Relaxed structures: F-43m CdS(110) on I-42d ZnGeAs2(110)

2 cells of CdS(110) on 1 of ZnGeAs2(110), with [1-12] along [1-11]; the film is strained by −3.5% and −4.8% in the plane and +4.8% along its normal. The learned potential PET-MAD placed the film on the substrate, for up to three pairs of terminations. DFT then relaxed up to 6 Å on each side of the interface, with the rest of the substrate held and the rest of the film rigid, and the same atoms of each slab alone.

The interface (24 As, 22 Cd, 12 Ge, 22 S and 12 Zn atoms), relaxed in r2SCAN+rVV10:
92
Lattice="6.8673 0 0 -2.2105 6.5018 0 0 0 60.48" pbc="T T F"
As 1.345 3.976 7.109
As 5.852 0.654 7.342
Zn -0.749 3.065 7.881
Ge 1.511 6.154 7.905
Zn 2.263 3.311 9.33
Ge -2.172 6.493 9.439
As 2.325 0.848 9.455
As 4.605 4.05 9.48
As 1.192 4.051 11.443
As 5.754 0.795 11.463
Ge 5.752 3.236 11.467
Zn 1.238 6.501 11.477
Zn 0 0 13.461
As 2.3 0.815 13.464
Ge 2.328 3.251 13.461
As 4.626 4.062 13.459
Ge 3.434 0 15.461
As 5.731 0.811 15.463
Zn -1.105 3.251 15.461
As 1.195 4.066 15.458
Ge 0 0 17.46
As 2.297 0.811 17.457
Zn 2.328 3.251 17.46
As 4.629 4.066 17.463
Zn 3.434 0 19.459
As 5.734 0.815 19.457
Ge -1.105 3.251 19.459
As 1.192 4.062 19.462
Zn 0 0 21.459
As 2.3 0.815 21.461
Ge 2.328 3.251 21.459
As 4.626 4.062 21.456
Ge 3.434 0 23.458
As 5.731 0.811 23.461
Zn -1.105 3.251 23.458
As 1.195 4.066 23.456
As 2.287 0.817 25.43
Ge 6.864 0.005 25.461
Zn 2.321 3.259 25.477
As 4.625 4.071 25.451
Zn 3.409 0.018 27.416
Ge -1.102 3.242 27.432
As 5.707 0.811 27.453
As 1.186 4.079 27.497
Zn 0.036 0.044 29.436
As 2.325 0.751 29.419
Ge 2.375 3.117 29.403
As 4.617 4.081 29.407
Cd -0.973 3.07 31.434
S 1.488 3.864 31.423
S 6.024 0.574 31.534
Cd 1.389 6.456 31.478
Cd 2.579 3.052 33.627
S 2.614 0.552 33.72
S 4.965 3.816 33.67
Cd -1.993 6.325 33.676
S 6.051 0.565 35.847
Cd -0.878 3.071 35.84
S 1.527 3.797 35.807
Cd 1.457 6.303 35.861
S 2.614 0.562 38.003
Cd 2.547 3.069 38.005
S 4.942 3.813 38.003
Cd -1.992 6.32 38.005
S 6.047 0.562 40.175
Cd -0.886 3.069 40.177
S 1.508 3.813 40.175
Cd 1.442 6.32 40.177
S 2.614 0.562 42.347
Cd 2.547 3.069 42.348
S 4.942 3.813 42.347
Cd -1.992 6.32 42.348
S 6.047 0.562 44.518
Cd -0.886 3.069 44.52
S 1.508 3.813 44.518
Cd 1.442 6.32 44.52
S 2.614 0.562 46.69
Cd 2.547 3.069 46.691
S 4.942 3.813 46.69
Cd -1.992 6.32 46.691
Cd -0.845 3.042 48.806
Cd 1.483 6.293 48.806
S 6.089 0.536 48.896
S 1.55 3.786 48.896
S 2.615 0.564 50.943
S 4.943 3.815 50.943
Cd 2.55 3.07 51.144
Cd -1.989 6.32 51.144
Cd -0.522 2.814 52.699
Cd 1.806 6.065 52.699
S 6.178 0.475 53.381
S 1.64 3.725 53.381

The strained slab of F-43m CdS(110) alone (22 Cd and 22 S atoms), relaxed in r2SCAN+rVV10:
44
Lattice="6.8673 0 0 -2.2105 6.5018 0 0 0 35.84" pbc="T T F"
S 6.161 0.476 6.889
S 1.622 3.727 6.887
Cd -0.541 2.816 7.568
Cd 1.788 6.067 7.569
Cd 2.53 3.072 9.122
Cd -2.008 6.323 9.123
S 2.596 0.566 9.324
S 4.923 3.817 9.323
S 6.071 0.537 11.372
S 1.532 3.788 11.372
Cd -0.863 3.044 11.459
Cd 1.465 6.295 11.459
S 2.595 0.564 13.576
Cd 2.528 3.071 13.578
S 4.923 3.815 13.576
Cd -2.01 6.322 13.578
S 6.028 0.564 15.748
Cd -0.905 3.071 15.749
S 1.489 3.815 15.748
Cd 1.423 6.322 15.749
S 2.595 0.564 17.919
Cd 2.528 3.071 17.921
S 4.923 3.815 17.919
Cd -2.01 6.322 17.921
S 6.028 0.564 20.091
Cd -0.905 3.071 20.092
S 1.489 3.815 20.091
Cd 1.423 6.322 20.092
S 2.595 0.564 22.262
Cd 2.528 3.071 22.264
S 4.923 3.815 22.262
Cd -2.01 6.322 22.264
Cd -0.864 3.045 24.379
Cd 1.464 6.295 24.379
S 6.07 0.538 24.468
S 1.531 3.789 24.468
S 2.595 0.566 26.516
S 4.924 3.817 26.516
Cd 2.531 3.072 26.717
Cd -2.008 6.323 26.717
Cd -0.541 2.817 28.271
Cd 1.787 6.067 28.271
S 6.16 0.477 28.953
S 1.621 3.728 28.953
